Relaxed crystal structures

Ho2Se3 (Fddd), relaxed in r2SCAN+rVV10:
{"group": "Fddd", "origin": 2, "cell": {"a": 11.363, "b": 8.103, "c": 24.185}, "sites": [["Ho", "16g", 0.125, 0.125, 0.041], ["Ho", "16g", 0.125, 0.125, 0.3776], ["Se", "16f", 0.125, 0.369, 0.125], ["Se", "32h", 0.1232, 0.3816, 0.4565]]}
